Relaxed structures from a DFT study of the aqueous cleavage of the In-As bond of In(OH)2(H2O)-AsH2 (a cluster model of InAs) by HF2⁻; 3 further explicit waters

They can include metastable forms and fragments. Learned potentials proposed many of the starting structures.

The reactants' complex (1 As, 2 F, 13 H, 1 In and 6 O atoms, charge -1, singlet), relaxed in B3LYP-D4 in a continuum of water:
23
pbc="F F F"
O -0.694 2.88 0.319
In -1.381 1.045 -0.367
O -0.693 -0.084 1.427
O 0.44 0.568 -1.506
As -3.523 0.183 -1.518
F 0.187 -2.328 0.768
F 2.528 0.891 -0.179
O 2.77 -1.599 0.741
O 1.249 1.787 1.933
O 0.087 -2.084 -1.798
H -1.43 3.427 0.633
H -0.332 -1.009 1.18
H 1.832 -1.904 0.772
H 1.305 0.709 -0.971
H -4.209 -0.021 -0.168
H -2.954 -1.235 -1.52
H 0.069 0.444 1.782
H 0.387 -0.407 -1.709
H 2.712 -0.674 0.397
H 0.585 2.36 1.478
H 1.819 1.473 1.181
H 0.087 -2.247 -0.809
H -0.841 -2.172 -2.066

The products' complex (1 As, 2 F, 13 H, 1 In and 6 O atoms, charge -1, singlet), relaxed in B3LYP-D4 in a continuum of water:
23
pbc="F F F"
O 0.055 -0.771 1.014
In -0.971 -0.675 -0.809
O -2.267 0.679 -1.666
O 2.437 -1.489 -1.958
As -2.188 2.453 1.471
F -2.51 -1.951 -0.208
F -0.192 -2.077 -2.142
O 1.255 1.625 1.076
O 2.49 -1.861 0.789
O 0.817 0.677 -1.475
H -0.512 -1.122 1.717
H -1.758 1.436 -1.991
H 2.568 -1.683 -0.999
H 1.548 -1.869 -2.145
H -2.604 0.999 1.648
H -3.488 2.839 0.776
H 1.099 1.162 -0.66
H 0.538 2.27 1.203
H 0.809 0.748 1.231
H 2.446 -2.795 1.042
H -2.698 2.862 2.85
H 1.564 -1.51 0.921
H 1.559 0.055 -1.686

An intermediate (1 As, 2 F, 13 H, 1 In and 6 O atoms, charge -1, singlet), relaxed in B3LYP-D4 in a continuum of water:
23
pbc="F F F"
O -1.584 0.38 -0.05
In -0.59 1.646 1.297
O 1.357 -1.873 1.67
O 0.89 -1.618 -2.318
As -1.371 3.904 2.291
F 1.232 1.681 0.266
F 0.046 0.215 2.696
O -0.698 0.73 -2.619
O 2.624 -0.485 -0.411
O -0.708 -2.172 -0.207
H -2.544 0.489 0.036
H 1.907 -1.439 0.976
H -0.121 -0.056 -2.696
H 0.281 -1.945 -1.6
H -2.273 4.16 1.084
H -2.493 3.214 3.064
H 0.9 -1.117 2.111
H 1.051 -2.375 -2.901
H -1.056 0.656 -1.699
H 2.128 0.342 -0.198
H 2.127 -0.886 -1.157
H -0.015 -2.194 0.493
H -1.089 -1.256 -0.128

An intermediate (1 As, 2 F, 13 H, 1 In and 6 O atoms, charge -1, singlet), relaxed in B3LYP-D4 in a continuum of water:
23
pbc="F F F"
O -1.967 1.84 0.166
In -1.984 -0.237 0.017
O 1.685 -0.214 2.452
O -0.258 -0.501 -1.348
As -3.923 -1.885 -0.441
F -0.907 -0.548 1.777
F 3.014 -0.593 0.191
O 1.431 -2.438 -0.623
O 0.391 2.893 0.768
O 1.678 1.265 -1.047
H -2.409 2.245 -0.597
H 0.746 -0.328 2.187
H 1.127 -2.921 0.16
H 0.42 0.244 -1.275
H -2.934 -2.948 -0.915
H -4.103 -1.327 -1.852
H 2.2 -0.354 1.618
H 0.273 -1.316 -1.104
H 2.095 -1.765 -0.278
H 0.378 3.832 0.532
H -0.521 2.549 0.533
H 2.248 0.616 -0.548
H 1.319 1.891 -0.374

An intermediate (1 As, 2 F, 13 H, 1 In and 6 O atoms, charge -1, singlet), relaxed in B3LYP-D4 in a continuum of water:
23
pbc="F F F"
O -2.622 0.823 1.219
In -0.919 0.139 0.188
O -1.664 -1.383 -1.106
O 1.071 -0.247 -0.892
As -1.234 2.18 -1.693
F -0.335 -1.236 1.694
F 2.76 0.772 0.732
O 0.454 1.607 1.364
O 2.268 -1.356 2.283
O 0.491 -2.884 -1.408
H -2.655 0.388 2.084
H 1.42 1.376 1.164
H 1.144 -1.22 -1.033
H 1.837 0.061 -0.321
H -0.583 3.515 -1.431
H -0.722 1.932 -3.089
H -2.627 2.651 -2.023
H -2.465 -1.769 -0.721
H 0.325 2.519 1.06
H 1.298 -1.373 2.106
H 2.567 -0.581 1.75
H -0.403 -2.441 -1.281
H 0.594 -3.473 -0.645

An intermediate (1 As, 2 F, 13 H, 1 In and 6 O atoms, charge -1, singlet), relaxed in B3LYP-D4 in a continuum of water:
23
pbc="F F F"
O -0.648 1.398 1.051
In -0.885 -0.511 0.237
O 0.371 -1.194 -1.288
O 2.861 -0.272 1.702
As -2.838 -2.111 1.14
F 0.474 -1.339 1.683
F -2.263 0.291 -1.198
O 1.029 2.573 -0.72
O -0.96 2.116 -2.662
O 2.613 0.29 -1.037
H -0.2 1.322 1.907
H -0.055 -1.021 -2.141
H 3.496 -0.972 1.914
H 1.969 -0.711 1.736
H -2.5 -3.027 2.28
H -4.068 -1.42 1.652
H 2.827 0.115 -0.093
H 0.427 2.201 -0.02
H 1.667 1.839 -0.879
H -0.219 2.33 -2.05
H -3.423 -3.066 0.14
H -1.482 1.445 -2.161
H 1.807 -0.276 -1.194
